Relaxed structures from a DFT study of GaCl3 adsorbed on hydroxylated wurtzite ZnO(0001), with 5.6 bridging OH per nm²

They can include metastable forms and reference structures, such as a clean host or a free molecule. Learned potentials proposed many of the starting structures, and made any amorphous part.

A slab (Cl3GaH12O54Zn48), relaxed in r2SCAN+rVV10 with the first 54 atoms held:
118
Lattice="11.174 0 0 -5.587 9.677 0 0 0 33" pbc="T T F"
H 0.863 1.576 5
H 6.45 1.576 5
H 0.863 4.802 5
H 6.45 4.801 5
H 0.863 8.027 5
H 6.45 8.027 5
O 0.86 1.577 5.964
O 6.447 1.577 5.964
O 3.672 3.197 5.997
O 9.259 3.197 5.997
O 0.86 4.803 5.964
O 6.447 4.803 5.964
O -1.915 6.423 5.997
O 3.672 6.423 5.997
O 0.86 8.028 5.964
O 6.447 8.029 5.964
O -1.915 9.648 5.997
O 3.672 9.649 5.997
Zn 4.475 1.585 6.592
Zn 10.062 1.585 6.592
Zn 1.898 3.19 6.626
Zn 7.486 3.19 6.626
Zn -1.112 4.81 6.592
Zn 4.475 4.81 6.592
Zn -3.688 6.416 6.626
Zn 1.899 6.416 6.626
Zn -1.112 8.036 6.592
Zn 4.475 8.036 6.592
Zn -3.688 9.642 6.626
Zn 1.898 9.642 6.626
O 4.606 1.587 8.586
O 10.193 1.587 8.586
O 1.752 3.179 8.559
O 7.339 3.179 8.559
O -0.981 4.812 8.586
O 4.606 4.812 8.586
O 1.752 6.405 8.559
O 7.339 6.405 8.559
O -0.981 8.038 8.586
O 4.606 8.038 8.586
O -3.836 9.63 8.559
O 1.752 9.63 8.559
Zn 3.638 3.2 9.166
Zn 9.225 3.2 9.166
Zn -1.949 6.425 9.166
Zn 3.638 6.425 9.166
Zn -1.949 9.651 9.166
Zn 3.638 9.651 9.166
Zn 0.864 1.565 9.272
Zn 6.451 1.565 9.272
Zn 0.864 4.791 9.272
Zn 6.451 4.79 9.272
Zn 0.864 8.016 9.272
Zn 6.451 8.016 9.272
O 3.625 0.005 11.131
O 9.171 3.176 11.125
O -2.003 6.424 11.125
O 3.587 6.386 11.133
O 3.611 9.614 11.125
O 6.484 1.548 11.232
O 0.866 1.589 11.212
O 3.603 3.208 11.155
O 0.848 4.807 11.213
O 0.882 8.014 11.214
O 6.481 8.061 11.23
O 6.463 4.81 11.255
Zn 4.585 1.607 11.742
Zn 10.134 1.564 11.706
Zn -1.054 4.799 11.703
Zn -1.026 8.039 11.679
Zn 4.558 7.994 11.698
Zn 4.556 4.816 11.79
Zn 1.814 0.011 11.904
Zn 1.758 3.205 11.905
Zn 7.371 3.17 11.925
Zn 1.771 6.401 11.938
Zn 7.373 6.444 11.922
Zn 1.809 9.601 11.929
O 10.097 1.515 13.631
O -1.161 4.779 13.625
O 4.583 7.896 13.622
O -1.076 8.05 13.596
O 4.633 1.674 13.697
O 4.579 4.804 13.759
O 1.874 0.098 13.896
O 7.356 3.134 13.93
O 1.728 3.223 13.881
O 1.721 6.369 13.906
O 1.873 9.518 13.919
O 7.365 6.525 13.952
Zn 3.768 0.019 14.336
Zn 3.612 3.213 14.27
Zn -1.881 6.441 14.332
Zn 3.775 9.528 14.341
Zn 9.277 3.128 14.362
Zn 6.442 4.819 14.414
Zn 3.597 6.401 14.447
Zn 6.362 8.188 14.391
Zn 6.418 1.413 14.522
Zn 0.674 1.617 14.577
Zn 0.607 4.79 14.568
Zn 0.664 7.966 14.574
O 5.392 9.534 15.644
O -0.264 9.572 15.645
O -0.302 3.152 15.682
O -0.333 6.387 15.69
O 4.163 6.613 16.286
O 6.135 5.071 16.363
H 5.318 5.742 16.407
H 5.273 0.025 16.596
H -0.424 3.111 16.635
H -0.471 6.394 16.642
H 5.242 9.261 16.554
Cl 3.738 2.877 16.706
Cl 7.277 2.092 16.914
H 3.523 6.382 16.964
Ga 5.762 3.649 17.409
Cl 5.63 3.965 19.513

A slab (Cl3GaH12O54Zn48), relaxed in r2SCAN+rVV10 with the first 54 atoms held:
118
Lattice="11.174 0 0 -5.587 9.677 0 0 0 33" pbc="T T F"
H 0.863 1.576 5
H 6.45 1.576 5
H 0.863 4.802 5
H 6.45 4.801 5
H 0.863 8.027 5
H 6.45 8.027 5
O 0.86 1.577 5.964
O 6.447 1.577 5.964
O 3.672 3.197 5.997
O 9.259 3.197 5.997
O 0.86 4.803 5.964
O 6.447 4.803 5.964
O -1.915 6.423 5.997
O 3.672 6.423 5.997
O 0.86 8.028 5.964
O 6.447 8.029 5.964
O -1.915 9.648 5.997
O 3.672 9.649 5.997
Zn 4.475 1.585 6.592
Zn 10.062 1.585 6.592
Zn 1.898 3.19 6.626
Zn 7.486 3.19 6.626
Zn -1.112 4.81 6.592
Zn 4.475 4.81 6.592
Zn -3.688 6.416 6.626
Zn 1.899 6.416 6.626
Zn -1.112 8.036 6.592
Zn 4.475 8.036 6.592
Zn -3.688 9.642 6.626
Zn 1.898 9.642 6.626
O 4.606 1.587 8.586
O 10.193 1.587 8.586
O 1.752 3.179 8.559
O 7.339 3.179 8.559
O -0.981 4.812 8.586
O 4.606 4.812 8.586
O 1.752 6.405 8.559
O 7.339 6.405 8.559
O -0.981 8.038 8.586
O 4.606 8.038 8.586
O -3.836 9.63 8.559
O 1.752 9.63 8.559
Zn 3.638 3.2 9.166
Zn 9.225 3.2 9.166
Zn -1.949 6.425 9.166
Zn 3.638 6.425 9.166
Zn -1.949 9.651 9.166
Zn 3.638 9.651 9.166
Zn 0.864 1.565 9.272
Zn 6.451 1.565 9.272
Zn 0.864 4.791 9.272
Zn 6.451 4.79 9.272
Zn 0.864 8.016 9.272
Zn 6.451 8.016 9.272
O 3.592 3.196 11.113
O 9.182 3.164 11.139
O -2.007 6.41 11.12
O 3.597 6.446 11.143
O -2.001 9.643 11.115
O 0.875 1.611 11.229
O 6.471 1.583 11.218
O 0.885 4.836 11.218
O 6.478 4.776 11.218
O 0.863 8.019 11.223
O 3.602 9.623 11.16
O 6.467 8.025 11.256
Zn 4.557 1.58 11.671
Zn 10.147 1.566 11.739
Zn -1.03 4.796 11.672
Zn 4.56 4.812 11.664
Zn -1.047 8.026 11.697
Zn 4.565 8.023 11.786
Zn 1.794 3.234 11.914
Zn 7.371 6.378 11.926
Zn 1.755 9.635 11.912
Zn -3.8 9.676 11.904
Zn 7.377 3.176 11.969
Zn 1.789 6.432 11.971
O 4.513 1.565 13.586
O -1.065 4.781 13.588
O 4.546 4.796 13.576
O -1.138 8.022 13.617
O 10.173 1.5 13.697
O 4.612 8.024 13.775
O 1.777 0.076 13.907
O 1.835 3.317 13.902
O 7.359 6.327 13.938
O 1.731 9.628 13.898
O 7.4 3.155 13.97
O 1.811 6.467 13.966
Zn 3.731 3.186 14.299
Zn 9.307 3.165 14.349
Zn -1.895 6.377 14.326
Zn 3.617 9.609 14.266
Zn 3.714 6.371 14.397
Zn 6.497 8.055 14.364
Zn -1.894 9.66 14.358
Zn 0.788 1.762 14.502
Zn 6.244 1.551 14.572
Zn 6.241 4.739 14.578
Zn 0.664 4.872 14.573
Zn 0.622 8.035 14.582
O -0.305 3.264 15.648
O 5.266 3.095 15.691
O -0.327 6.422 15.679
O -0.315 9.621 15.688
O 4.983 6 15.939
H 5.886 7.128 16.406
O 6.518 7.931 16.368
H 5.144 2.974 16.637
H -0.346 3.119 16.597
H 4.662 5.408 16.625
H -0.446 6.396 16.632
H -0.457 9.607 16.639
Cl 9.482 0.202 16.721
Cl 1.802 1.261 16.899
Ga -5.2 9.298 17.414
Cl 5.891 8.968 19.52

A slab (Cl3GaH12O54Zn48), relaxed in r2SCAN+rVV10 with the first 54 atoms held:
118
Lattice="11.174 0 0 -5.587 9.677 0 0 0 33" pbc="T T F"
H 0.863 1.576 5
H 6.45 1.576 5
H 0.863 4.802 5
H 6.45 4.801 5
H 0.863 8.027 5
H 6.45 8.027 5
O 0.86 1.577 5.964
O 6.447 1.577 5.964
O 3.672 3.197 5.997
O 9.259 3.197 5.997
O 0.86 4.803 5.964
O 6.447 4.803 5.964
O -1.915 6.423 5.997
O 3.672 6.423 5.997
O 0.86 8.028 5.964
O 6.447 8.029 5.964
O -1.915 9.648 5.997
O 3.672 9.649 5.997
Zn 4.475 1.585 6.592
Zn 10.062 1.585 6.592
Zn 1.898 3.19 6.626
Zn 7.486 3.19 6.626
Zn -1.112 4.81 6.592
Zn 4.475 4.81 6.592
Zn -3.688 6.416 6.626
Zn 1.899 6.416 6.626
Zn -1.112 8.036 6.592
Zn 4.475 8.036 6.592
Zn -3.688 9.642 6.626
Zn 1.898 9.642 6.626
O 4.606 1.587 8.586
O 10.193 1.587 8.586
O 1.752 3.179 8.559
O 7.339 3.179 8.559
O -0.981 4.812 8.586
O 4.606 4.812 8.586
O 1.752 6.405 8.559
O 7.339 6.405 8.559
O -0.981 8.038 8.586
O 4.606 8.038 8.586
O -3.836 9.63 8.559
O 1.752 9.63 8.559
Zn 3.638 3.2 9.166
Zn 9.225 3.2 9.166
Zn -1.949 6.425 9.166
Zn 3.638 6.425 9.166
Zn -1.949 9.651 9.166
Zn 3.638 9.651 9.166
Zn 0.864 1.565 9.272
Zn 6.451 1.565 9.272
Zn 0.864 4.791 9.272
Zn 6.451 4.79 9.272
Zn 0.864 8.016 9.272
Zn 6.451 8.016 9.272
O 3.629 3.153 11.135
O 9.2 3.218 11.127
O 3.591 6.423 11.136
O 3.602 9.662 11.112
O 0.864 1.571 11.208
O 6.486 1.614 11.216
O 0.889 4.764 11.241
O 6.461 4.814 11.21
O -1.995 6.441 11.155
O 6.415 8.02 11.211
O -1.967 9.633 11.157
O 0.878 8.004 11.25
Zn 10.133 1.59 11.727
Zn -1.03 4.82 11.724
Zn 4.556 4.8 11.686
Zn 4.603 1.561 11.76
Zn -1.021 8.026 11.777
Zn 4.521 8.055 11.759
Zn 1.82 3.136 11.908
Zn 7.396 3.229 11.929
Zn 1.793 6.376 11.921
Zn 7.335 6.429 11.919
Zn -3.83 9.623 11.866
Zn 1.799 9.668 11.885
O 10.115 1.628 13.646
O 4.5 4.786 13.607
O 4.676 1.483 13.719
O -1.011 4.889 13.671
O 4.4 8.095 13.684
O 7.356 0.014 13.836
O -0.992 8.023 13.778
O -3.839 9.602 13.82
O 1.895 3.052 13.903
O 7.45 3.351 13.897
O 7.291 6.474 13.896
O 1.772 6.296 13.97
Zn -1.972 9.642 14.224
Zn 3.794 3.126 14.35
Zn -2.001 6.426 14.294
Zn 3.714 6.404 14.343
Zn 0.896 8.032 14.329
Zn -1.841 3.236 14.406
Zn 0.791 4.624 14.408
Zn 9.25 0.079 14.499
Zn 0.704 1.52 14.551
Zn 6.487 1.729 14.585
Zn 6.244 4.856 14.573
Zn 6.2 8.06 14.581
O 5.333 3.227 15.676
O -0.177 3.307 15.675
O 5.268 6.414 15.7
O 5.437 9.668 15.697
O -1.579 6.535 16.294
O 0.811 8.18 16.358
Cl 8.01 1.287 16.466
H 10.912 0.042 16.65
H 5.288 3.121 16.63
H -0.241 3.326 16.634
H 1.284 8.994 16.616
Cl 3.553 0.084 16.699
H 5.138 6.402 16.652
H -1.932 5.872 16.895
Ga -0.804 7.954 17.187
Cl -0.77 7.577 19.289

A slab (H12O54Zn48), relaxed in r2SCAN+rVV10 with the first 54 atoms held:
114
Lattice="11.174 0 0 -5.587 9.677 0 0 0 29" pbc="T T F"
H 0.863 1.576 5
H 6.45 1.576 5
H 0.863 4.802 5
H 6.45 4.801 5
H 0.863 8.027 5
H 6.45 8.027 5
O 0.86 1.577 5.964
O 6.447 1.577 5.964
O 3.672 3.197 5.997
O 9.259 3.197 5.997
O 0.86 4.803 5.964
O 6.447 4.803 5.964
O -1.915 6.423 5.997
O 3.672 6.423 5.997
O 0.86 8.028 5.964
O 6.447 8.029 5.964
O -1.915 9.648 5.997
O 3.672 9.649 5.997
Zn 4.475 1.585 6.592
Zn 10.062 1.585 6.592
Zn 1.898 3.19 6.626
Zn 7.486 3.19 6.626
Zn -1.112 4.81 6.592
Zn 4.475 4.81 6.592
Zn -3.688 6.416 6.626
Zn 1.899 6.416 6.626
Zn -1.112 8.036 6.592
Zn 4.475 8.036 6.592
Zn -3.688 9.642 6.626
Zn 1.898 9.642 6.626
O 4.606 1.587 8.586
O 10.193 1.587 8.586
O 1.752 3.179 8.559
O 7.339 3.179 8.559
O -0.981 4.812 8.586
O 4.606 4.812 8.586
O 1.752 6.405 8.559
O 7.339 6.405 8.559
O -0.981 8.038 8.586
O 4.606 8.038 8.586
O -3.836 9.63 8.559
O 1.752 9.63 8.559
Zn 3.638 3.2 9.166
Zn 9.225 3.2 9.166
Zn -1.949 6.425 9.166
Zn 3.638 6.425 9.166
Zn -1.949 9.651 9.166
Zn 3.638 9.651 9.166
Zn 0.864 1.565 9.272
Zn 6.451 1.565 9.272
Zn 0.864 4.791 9.272
Zn 6.451 4.79 9.272
Zn 0.864 8.016 9.272
Zn 6.451 8.016 9.272
O 9.18 0.01 11.147
O 9.168 3.206 11.123
O -1.981 6.399 11.117
O 3.638 6.431 11.127
O -1.981 9.603 11.135
O 6.438 1.528 11.207
O 3.582 3.199 11.151
O 0.913 4.8 11.239
O 6.453 4.806 11.197
O 0.872 8.039 11.231
O 6.47 8.02 11.212
O 0.871 1.578 11.267
Zn 4.539 1.565 11.694
Zn -1.017 4.805 11.698
Zn 4.573 4.805 11.748
Zn 4.565 8.066 11.691
Zn 10.123 1.623 11.755
Zn -1.032 7.985 11.763
Zn 7.319 3.17 11.856
Zn 1.825 6.447 11.88
Zn 7.383 6.395 11.92
Zn -3.789 9.611 11.905
Zn 1.788 3.187 11.971
Zn 1.784 9.638 11.973
O 4.443 1.534 13.62
O -0.942 4.747 13.623
O 4.564 8.152 13.623
O 10.09 1.756 13.72
O 4.58 4.811 13.679
O -1.069 7.88 13.7
O 7.223 3.093 13.786
O 7.388 6.407 13.859
O 1.922 6.5 13.861
O -3.774 9.582 13.917
O 1.81 9.635 13.977
O 1.764 3.186 14.081
Zn 9.074 3.327 14.288
Zn 3.822 6.477 14.3
Zn -1.857 9.544 14.31
Zn 9.31 0.063 14.36
Zn 0.737 1.483 14.414
Zn 3.751 3.198 14.352
Zn 0.834 4.946 14.371
Zn 6.214 1.546 14.542
Zn -1.904 6.243 14.506
Zn 6.33 7.965 14.48
Zn 0.709 8.009 14.58
Zn 6.402 4.773 14.695
O 10.892 0.2 15.727
O 5.292 3.139 15.731
O 8.386 4.665 15.712
O -0.022 6.31 15.716
O 5.353 6.525 15.701
O -0.303 9.598 15.699
H 5.216 6.674 16.64
H 10.784 0.345 16.67
H 5.164 3.085 16.681
H -2.639 4.574 16.657
H -0.015 6.24 16.674
H -0.429 9.615 16.651

A slab (H12O54Zn48), relaxed in r2SCAN+rVV10 with the first 54 atoms held:
114
Lattice="11.174 0 0 -5.587 9.677 0 0 0 29" pbc="T T F"
H 0.863 1.576 5
H 6.45 1.576 5
H 0.863 4.802 5
H 6.45 4.801 5
H 0.863 8.027 5
H 6.45 8.027 5
O 0.86 1.577 5.964
O 6.447 1.577 5.964
O 3.672 3.197 5.997
O 9.259 3.197 5.997
O 0.86 4.803 5.964
O 6.447 4.803 5.964
O -1.915 6.423 5.997
O 3.672 6.423 5.997
O 0.86 8.028 5.964
O 6.447 8.029 5.964
O -1.915 9.648 5.997
O 3.672 9.649 5.997
Zn 4.475 1.585 6.592
Zn 10.062 1.585 6.592
Zn 1.898 3.19 6.626
Zn 7.486 3.19 6.626
Zn -1.112 4.81 6.592
Zn 4.475 4.81 6.592
Zn -3.688 6.416 6.626
Zn 1.899 6.416 6.626
Zn -1.112 8.036 6.592
Zn 4.475 8.036 6.592
Zn -3.688 9.642 6.626
Zn 1.898 9.642 6.626
O 4.606 1.587 8.586
O 10.193 1.587 8.586
O 1.752 3.179 8.559
O 7.339 3.179 8.559
O -0.981 4.812 8.586
O 4.606 4.812 8.586
O 1.752 6.405 8.559
O 7.339 6.405 8.559
O -0.981 8.038 8.586
O 4.606 8.038 8.586
O -3.836 9.63 8.559
O 1.752 9.63 8.559
Zn 3.638 3.2 9.166
Zn 9.225 3.2 9.166
Zn -1.949 6.425 9.166
Zn 3.638 6.425 9.166
Zn -1.949 9.651 9.166
Zn 3.638 9.651 9.166
Zn 0.864 1.565 9.272
Zn 6.451 1.565 9.272
Zn 0.864 4.791 9.272
Zn 6.451 4.79 9.272
Zn 0.864 8.016 9.272
Zn 6.451 8.016 9.272
O 3.63 3.174 11.149
O 9.203 3.205 11.127
O -1.939 6.409 11.139
O 3.621 6.415 11.122
O 3.603 9.607 11.13
O 3.621 0.034 11.2
O 0.834 1.554 11.189
O 0.859 4.769 11.2
O 6.495 4.843 11.212
O 0.884 7.992 11.209
O 6.41 8.024 11.226
O 6.48 1.585 11.267
Zn 10.111 1.565 11.729
Zn 4.58 4.817 11.693
Zn -1.014 8.038 11.673
Zn 4.613 1.642 11.837
Zn -1.011 4.778 11.827
Zn 1.765 3.155 11.858
Zn 7.41 3.24 11.904
Zn 1.808 6.353 11.878
Zn 7.416 6.467 11.888
Zn 4.515 8.014 11.861
Zn -3.866 9.638 11.871
Zn 1.805 9.595 11.898
O 10.057 1.529 13.636
O 4.655 4.747 13.614
O -1.017 8.141 13.631
O 1.765 3.017 13.78
O -1.008 4.765 13.763
O 1.803 6.272 13.816
O 4.414 7.956 13.803
O 7.391 3.352 13.885
O -3.656 6.582 13.862
O 1.724 9.496 13.872
O -3.836 9.631 13.857
Zn 3.625 0.064 13.982
O 4.685 1.663 13.972
Zn 3.589 3.299 14.344
Zn 6.443 5.002 14.342
Zn -1.763 6.449 14.337
Zn 0.798 7.841 14.346
Zn 6.642 1.598 14.419
Zn 0.65 1.536 14.534
Zn 9.31 3.115 14.532
Zn 3.687 6.234 14.518
Zn 3.648 9.671 14.546
Zn 6.247 8.035 14.597
Zn 0.861 4.668 14.672
O -0.133 3.152 15.749
O 2.864 4.654 15.728
O 5.584 6.292 15.714
O -0.221 6.65 15.716
O 5.438 9.602 15.748
O 8.198 1.544 15.752
H -0.348 6.867 16.643
H 8.13 1.541 16.709
H -0.174 3.099 16.707
H 3.008 4.597 16.676
H 5.609 6.197 16.669
H 5.389 9.633 16.707
